Relaxed structures: Im-3m Na(110) on Fd-3m YNi2(110)

6 cells of Na(110) on 2 of YNi2(110), with [1-1-1] along [001]; the film is strained by −2.0% and −2.0% in the plane and +1.8% along its normal. The learned potential PET-MAD placed the film on the substrate, for up to three pairs of terminations. DFT then relaxed up to 6 Å on each side of the interface, with the rest of the substrate held and the rest of the film rigid, and the same atoms of each slab alone.

The interface (Na24Ni40Y20), relaxed in r2SCAN+rVV10:
84
Lattice="0 7.101 0 -10.0423 0 0 0 0 35.84" pbc="T T F"
Y -10.034 1.999 6.808
Y -5.013 1.999 6.808
Y -7.525 6.879 6.814
Y -2.504 6.879 6.814
Ni -8.791 4.44 7.221
Ni -6.279 4.433 7.222
Ni -3.77 4.44 7.221
Ni -1.258 4.433 7.222
Ni -7.532 2.558 8.099
Ni -2.511 2.558 8.099
Ni -5.022 6.317 8.1
Ni 0 6.317 8.1
Ni -8.79 0.886 9.343
Ni -6.277 0.89 9.342
Ni -3.769 0.886 9.343
Ni -1.256 0.89 9.342
Y -10.039 3.53 9.485
Y -5.018 3.53 9.485
Y -7.529 5.344 9.486
Y -2.507 5.344 9.486
Ni -7.53 2.635 10.666
Ni -2.509 2.635 10.666
Ni -5.021 6.241 10.669
Ni 0.001 6.241 10.669
Y -7.532 0 11.918
Y -2.511 0 11.918
Y -5.021 1.775 11.918
Y 0 1.775 11.918
Ni -8.787 4.438 11.918
Ni -6.276 4.438 11.918
Ni -3.766 4.438 11.918
Ni -1.255 4.438 11.918
Ni -0.001 6.228 13.145
Ni -7.526 2.65 13.151
Ni -2.515 2.653 13.156
Ni -5.019 6.221 13.16
Ni -8.783 0.889 14.419
Ni -6.272 0.883 14.437
Ni -3.766 0.886 14.441
Ni -1.258 0.891 14.423
Y -0.002 3.541 14.409
Y -7.519 5.349 14.424
Y -2.521 5.356 14.438
Y -5.016 3.505 14.457
Ni -7.522 2.624 15.615
Ni -2.516 2.623 15.631
Ni 0.001 6.247 15.596
Ni -5.017 6.26 15.641
Ni -8.785 4.435 16.819
Ni -1.25 4.433 16.832
Ni -6.276 4.451 16.838
Ni -3.758 4.449 16.853
Y -10.038 1.852 17.052
Y -7.515 6.983 17.134
Y -2.516 6.981 17.166
Y -5.019 1.97 17.266
Ni -7.586 2.675 17.948
Ni -10.03 6.185 17.913
Ni -2.449 2.666 17.974
Ni -5.017 6.25 17.993
Na -10.031 3.977 19.755
Na -6.707 4.67 19.807
Na -3.29 4.685 19.855
Na -0.163 0.513 20.321
Na -6.855 1.092 20.31
Na -3.494 1.104 20.331
Na -1.793 2.676 23.107
Na -5.188 3.555 23.066
Na -8.495 5.201 23.051
Na -1.821 6.156 23.186
Na -8.515 1.678 23.323
Na -5.19 7.062 23.254
Na -0.162 0.28 26.112
Na -3.509 1.464 26.112
Na -6.857 2.647 26.112
Na -0.162 3.831 26.112
Na -3.509 5.014 26.112
Na -6.857 6.198 26.112
Na -5.185 0.282 29.057
Na -8.532 1.466 29.057
Na -1.837 2.649 29.057
Na -5.185 3.833 29.057
Na -8.532 5.016 29.057
Na -1.837 6.2 29.057

The strained slab of Im-3m Na(110) alone (Na24), relaxed in r2SCAN+rVV10:
24
Lattice="0 7.101 0 -10.0423 0 0 0 0 22.4" pbc="T T F"
Na -0.14 0.309 6.766
Na -3.487 1.487 6.777
Na -6.84 2.678 6.777
Na -0.143 3.865 6.794
Na -3.487 5.037 6.764
Na -6.834 6.228 6.789
Na -5.163 0.327 9.721
Na -8.516 1.491 9.708
Na -1.808 2.661 9.72
Na -5.157 3.874 9.711
Na -8.507 5.044 9.726
Na -1.825 6.221 9.705
Na -0.149 0.311 12.69
Na -3.497 1.494 12.69
Na -6.844 2.678 12.69
Na -0.149 3.861 12.69
Na -3.497 5.045 12.69
Na -6.844 6.228 12.69
Na -5.172 0.312 15.636
Na -8.519 1.496 15.636
Na -1.825 2.679 15.636
Na -5.172 3.863 15.636
Na -8.519 5.046 15.636
Na -1.825 6.23 15.636

The interface (Na24Ni40Y20), relaxed in r2SCAN+rVV10:
84
Lattice="0 7.101 0 -10.0423 0 0 0 0 36" pbc="T T F"
Ni -7.525 2.671 6.51
Ni -2.504 2.671 6.51
Y -10.037 3.332 7.185
Y -5.016 3.332 7.185
Y -7.525 5.503 7.241
Y -2.504 5.503 7.241
Ni -8.791 0.883 7.675
Ni -6.273 0.885 7.675
Ni -3.77 0.883 7.675
Ni -1.252 0.885 7.675
Ni -5.02 6.11 8.612
Ni 0.001 6.11 8.612
Ni -7.532 2.714 8.779
Ni -2.51 2.714 8.779
Ni -8.79 4.45 9.896
Ni -6.276 4.448 9.896
Ni -3.769 4.45 9.896
Ni -1.254 4.448 9.896
Y -10.04 1.809 9.976
Y -5.019 1.809 9.976
Y -7.53 7.068 9.966
Y -2.508 7.068 9.966
Ni -7.531 2.682 11.226
Ni -2.51 2.682 11.226
Ni -5.02 6.202 11.184
Ni 0.001 6.202 11.184
Ni -8.787 0.888 12.443
Ni -6.276 0.888 12.443
Ni -3.766 0.888 12.443
Ni -1.255 0.888 12.443
Y -5.021 3.55 12.443
Y 0 3.55 12.443
Y -7.532 5.326 12.443
Y -2.511 5.326 12.443
Ni -7.534 2.693 13.68
Ni -2.51 2.693 13.678
Ni -5.022 6.197 13.721
Ni -0.001 6.206 13.708
Y -7.532 0.005 14.911
Y -2.514 0.007 14.911
Y -5.023 1.803 14.914
Y -0.001 1.849 14.956
Ni -8.791 4.442 14.98
Ni -6.281 4.439 14.98
Ni -3.763 4.44 14.979
Ni -1.254 4.444 14.979
Ni -2.512 2.695 16.147
Ni -7.532 2.692 16.151
Ni -0.001 6.17 16.216
Ni -5.02 6.141 16.278
Ni -8.782 0.881 17.285
Ni -6.281 0.877 17.287
Ni -3.76 0.888 17.29
Ni -1.26 0.892 17.286
Y -7.617 5.388 17.477
Y -2.423 5.407 17.483
Y -5.02 3.417 17.577
Y 0 3.217 17.859
Ni -7.461 2.67 18.482
Ni -2.58 2.707 18.479
Na -5.027 6.612 19.682
Na -8.38 0.631 20.254
Na -1.643 0.771 20.274
Na -4.978 2.704 20.788
Na -8.19 4.114 20.881
Na -1.88 4.294 20.88
Na -3.358 7.057 23.427
Na -10.033 2.409 23.531
Na -6.705 1.327 23.591
Na -9.971 6.011 23.576
Na -6.494 4.936 23.658
Na -3.311 3.465 23.863
Na -8.323 0.065 26.558
Na -1.628 1.248 26.558
Na -4.975 2.432 26.558
Na -8.323 3.615 26.558
Na -1.628 4.799 26.558
Na -4.975 5.982 26.558
Na -3.303 0.067 29.503
Na -6.651 1.25 29.503
Na -9.998 2.434 29.503
Na -3.303 3.617 29.503
Na -6.651 4.801 29.503
Na -9.998 5.984 29.503

The interface (Na24Ni40Y20), relaxed in r2SCAN+rVV10:
84
Lattice="0 7.101 0 -10.0423 0 0 0 0 35.84" pbc="T T F"
Ni -7.527 2.611 6.603
Ni -2.506 2.611 6.603
Ni -10.039 6.273 6.602
Ni -5.018 6.273 6.602
Y -10.038 3.391 7.233
Y -5.017 3.391 7.233
Y -7.527 5.486 7.232
Y -2.505 5.486 7.232
Ni -8.787 0.889 7.759
Ni -6.277 0.889 7.757
Ni -3.766 0.889 7.759
Ni -1.256 0.889 7.757
Ni -7.532 2.728 8.889
Ni -2.511 2.728 8.889
Ni -5.021 6.15 8.887
Ni 0 6.15 8.887
Y -10.041 1.818 10.072
Y -5.02 1.818 10.072
Ni -8.788 4.44 10.061
Ni -6.279 4.438 10.062
Ni -3.767 4.44 10.061
Ni -1.258 4.438 10.062
Y -7.529 7.058 10.071
Y -2.508 7.058 10.071
Ni -5.021 6.208 11.349
Ni 0 6.208 11.349
Ni -7.532 2.669 11.35
Ni -2.511 2.669 11.35
Ni -8.787 0.888 12.578
Ni -6.276 0.888 12.578
Ni -3.766 0.888 12.578
Ni -1.255 0.888 12.578
Y -5.021 3.55 12.578
Y 0 3.55 12.578
Y -7.532 5.326 12.578
Y -2.511 5.326 12.578
Ni -2.51 2.698 13.849
Ni 0 6.178 13.847
Ni -7.532 2.694 13.856
Ni -5.021 6.183 13.856
Y -10.031 1.792 15.005
Y -5.031 1.806 15.019
Y -7.521 7.072 15.016
Y -2.524 7.089 15
Ni -8.791 4.43 15.156
Ni -6.277 4.438 15.155
Ni -3.761 4.445 15.153
Ni -1.254 4.438 15.156
Ni -7.517 2.743 16.434
Ni -2.519 2.724 16.39
Ni -5.032 6.129 16.433
Ni -10.032 6.156 16.383
Ni -8.773 0.893 17.325
Ni -6.272 0.884 17.322
Ni -3.779 0.881 17.327
Ni -1.255 0.889 17.318
Y -4.94 3.431 17.646
Y -7.614 5.452 17.645
Y -0.066 3.313 17.676
Y -2.434 5.556 17.654
Na -7.255 2.142 19.769
Na -5.256 6.649 19.801
Na -9.921 0.053 19.878
Na -2.653 1.767 19.877
Na -9.489 4.099 21.022
Na -2.755 4.871 21.025
Na -4.82 3.442 23.093
Na -4.45 0.06 23.335
Na -7.952 1.492 23.273
Na -1.32 2.591 23.437
Na -7.633 5.199 23.38
Na -1.011 6.256 23.505
Na -9.522 0.24 26.287
Na -2.827 1.423 26.287
Na -6.174 2.607 26.287
Na -9.522 3.79 26.287
Na -2.827 4.974 26.287
Na -6.174 6.157 26.287
Na -4.502 0.242 29.233
Na -7.85 1.425 29.233
Na -1.155 2.609 29.233
Na -4.502 3.792 29.233
Na -7.85 4.976 29.233
Na -1.155 6.159 29.233
